Relaxed structures from a DFT study of one H2 molecule on free-standing graphene with a six-atom hole (one ring) whose 6 rim atoms each carry one H

They can include metastable forms, forms that only their symmetry keeps from distorting, and reference structures, such as a clean host or a free molecule. Many lattices were held, and may come from another functional. Learned potentials proposed many of the starting structures, and made any amorphous part.

A sheet (66 C and 8 H atoms), relaxed in r2SCAN+rVV10:
74
Lattice="14.7365 0 0 -7.3683 12.7622 0 0 0 14" pbc="T T F"
C 3.688 0.722 5.95
C 11.049 0.722 5.949
H 1.571 0.908 5.942
H 13.165 0.907 5.928
C 2.505 1.446 5.947
C 12.232 1.446 5.942
C -4.899 9.929 5.949
C -4.864 11.316 5.941
C 4.863 11.315 5.947
H -5.797 11.854 5.928
H 5.797 11.854 5.942
C -3.681 12.039 5.949
C 3.68 12.039 5.95
C 6.146 0.708 5.958
C 8.591 0.708 5.959
C 4.917 1.422 5.956
C 7.368 1.415 5.96
C 9.819 1.422 5.956
H 0 1.815 5.957
C 2.47 2.832 5.952
C 4.914 2.837 5.957
C 7.368 2.839 5.96
C 9.823 2.837 5.958
C 12.267 2.832 5.951
C 0 2.892 5.953
C 3.691 3.548 5.956
C 6.145 3.547 5.959
C 8.591 3.547 5.96
C 11.046 3.547 5.957
C -1.218 3.555 5.952
C 1.218 3.555 5.953
C -1.227 4.97 5.955
C 1.227 4.97 5.956
C 3.686 4.968 5.958
C 6.143 4.961 5.959
C 8.593 4.961 5.959
C 11.05 4.968 5.958
C -2.46 5.676 5.958
C 0 5.674 5.957
C 2.459 5.676 5.957
C 4.91 5.673 5.958
C 7.368 5.666 5.958
C 9.826 5.673 5.959
C -2.458 7.089 5.959
C 0 7.096 5.959
C 2.458 7.089 5.958
C 4.909 7.085 5.957
C 7.368 7.088 5.956
C 9.828 7.085 5.957
C -3.682 7.794 5.958
C -1.225 7.801 5.959
C 1.225 7.801 5.959
C 3.682 7.794 5.957
C 6.141 7.792 5.955
C 8.595 7.792 5.954
C -3.678 9.214 5.956
C -1.223 9.214 5.959
C 1.223 9.214 5.959
C 3.677 9.214 5.955
C 6.15 9.207 5.952
C 8.586 9.207 5.95
C -2.455 9.925 5.957
C 0 9.922 5.959
C 2.454 9.925 5.957
C 4.898 9.929 5.951
C 7.368 9.869 5.95
H 7.367 10.947 5.954
C -2.451 11.34 5.956
C 0 11.346 5.959
C 2.451 11.34 5.955
C -1.223 12.054 5.958
C 1.222 12.054 5.958
H 14.38 0.104 8.069
H -7.01 12.658 8.072

A sheet (66 C and 8 H atoms), relaxed in r2SCAN+rVV10:
74
Lattice="14.7365 0 0 -7.3683 12.7622 0 0 0 14" pbc="T T F"
C 3.69 0.723 5.947
C 6.148 0.708 5.947
C 8.593 0.708 5.942
C 11.051 0.723 5.929
H 1.573 0.908 5.946
H 13.168 0.908 5.907
C 2.507 1.447 5.947
C 4.92 1.422 5.948
C 7.371 1.416 5.945
C 9.821 1.422 5.938
C 12.234 1.446 5.923
H 0.003 1.815 5.949
C 2.472 2.833 5.947
C 4.916 2.837 5.948
C 7.371 2.84 5.946
C 9.825 2.837 5.941
C 12.27 2.833 5.934
C 0.003 2.893 5.943
C 3.693 3.548 5.948
C 6.148 3.548 5.947
C 8.594 3.548 5.944
C 11.049 3.548 5.94
C -1.216 3.556 5.939
C 1.22 3.555 5.946
C -1.225 4.97 5.942
C 1.23 4.971 5.945
C 3.689 4.968 5.946
C 6.146 4.961 5.946
C 8.596 4.961 5.945
C 11.053 4.968 5.944
C -2.457 5.677 5.944
C 0.002 5.675 5.944
C 2.462 5.677 5.946
C 4.913 5.673 5.945
C 7.371 5.667 5.945
C 9.829 5.673 5.945
C -2.456 7.089 5.946
C 0.002 7.096 5.946
C 2.46 7.089 5.945
C 4.911 7.086 5.943
C 7.371 7.088 5.944
C 9.83 7.086 5.946
C -3.68 7.794 5.947
C -1.223 7.801 5.946
C 1.227 7.801 5.945
C 3.684 7.794 5.943
C 6.143 7.792 5.942
C 8.598 7.792 5.945
C -3.675 9.215 5.948
C -1.221 9.215 5.947
C 1.226 9.215 5.944
C 3.68 9.214 5.94
C 6.153 9.207 5.939
C 8.589 9.207 5.944
C -4.897 9.93 5.945
C -2.452 9.926 5.948
C 0.002 9.923 5.946
C 2.457 9.925 5.941
C 4.901 9.93 5.935
C 7.37 9.87 5.942
H 7.37 10.948 5.947
C -4.861 11.316 5.942
C -2.448 11.34 5.949
C 0.002 11.347 5.946
C 2.453 11.34 5.938
C 4.866 11.316 5.926
H -5.795 11.855 5.934
H 5.799 11.854 5.916
C -3.678 12.04 5.946
C 3.683 12.04 5.929
C -1.22 12.054 5.948
C 1.225 12.054 5.942
H 14.35 0.066 8.058
H -7.029 12.669 8.093

A sheet (66 C and 8 H atoms), relaxed in r2SCAN+rVV10:
74
Lattice="14.7365 0 0 -7.3683 12.7622 0 0 0 14" pbc="T T F"
H 7.032 12.723 5.892
H 0.396 0.076 5.957
C 3.686 0.723 8.082
C 6.144 0.708 8.066
C 8.589 0.708 8.06
C 11.047 0.723 8.062
H 1.57 0.908 8.108
H 13.164 0.908 8.066
C 2.503 1.446 8.09
C 4.916 1.422 8.071
C 7.367 1.416 8.062
C 9.817 1.422 8.06
C 12.23 1.446 8.064
H -0.002 1.815 8.066
C 2.468 2.833 8.077
C 4.912 2.837 8.068
C 7.367 2.84 8.062
C 9.821 2.837 8.061
C 12.265 2.832 8.063
C -0.001 2.893 8.069
C 3.689 3.548 8.069
C 6.143 3.548 8.063
C 8.59 3.548 8.061
C 11.044 3.548 8.062
C -1.22 3.555 8.066
C 1.216 3.555 8.073
C -1.229 4.97 8.065
C 1.226 4.97 8.067
C 3.685 4.968 8.064
C 6.142 4.961 8.062
C 8.592 4.961 8.061
C 11.049 4.968 8.062
C -2.461 5.676 8.063
C -0.002 5.674 8.064
C 2.458 5.677 8.065
C 4.909 5.673 8.062
C 7.367 5.666 8.062
C 9.825 5.673 8.062
C -2.46 7.089 8.063
C -0.002 7.096 8.062
C 2.456 7.089 8.062
C 4.907 7.086 8.061
C 7.367 7.088 8.063
C 9.826 7.086 8.064
C -3.684 7.794 8.064
C -1.227 7.801 8.062
C 1.223 7.801 8.061
C 3.68 7.794 8.06
C 6.139 7.792 8.063
C 8.594 7.792 8.065
C -3.679 9.214 8.067
C -1.225 9.214 8.063
C 1.221 9.214 8.06
C 3.676 9.214 8.06
C 6.149 9.207 8.063
C 8.585 9.207 8.068
C -4.901 9.93 8.073
C -2.456 9.925 8.067
C -0.002 9.923 8.061
C 2.453 9.925 8.059
C 4.897 9.93 8.061
C 7.366 9.87 8.064
H 7.367 10.947 8.058
C -4.865 11.316 8.084
C -2.452 11.34 8.071
C -0.002 11.346 8.062
C 2.449 11.34 8.059
C 4.862 11.316 8.064
H -5.799 11.854 8.096
H 5.795 11.854 8.07
C -3.682 12.04 8.081
C 3.679 12.04 8.061
C -1.224 12.054 8.066
C 1.221 12.054 8.06
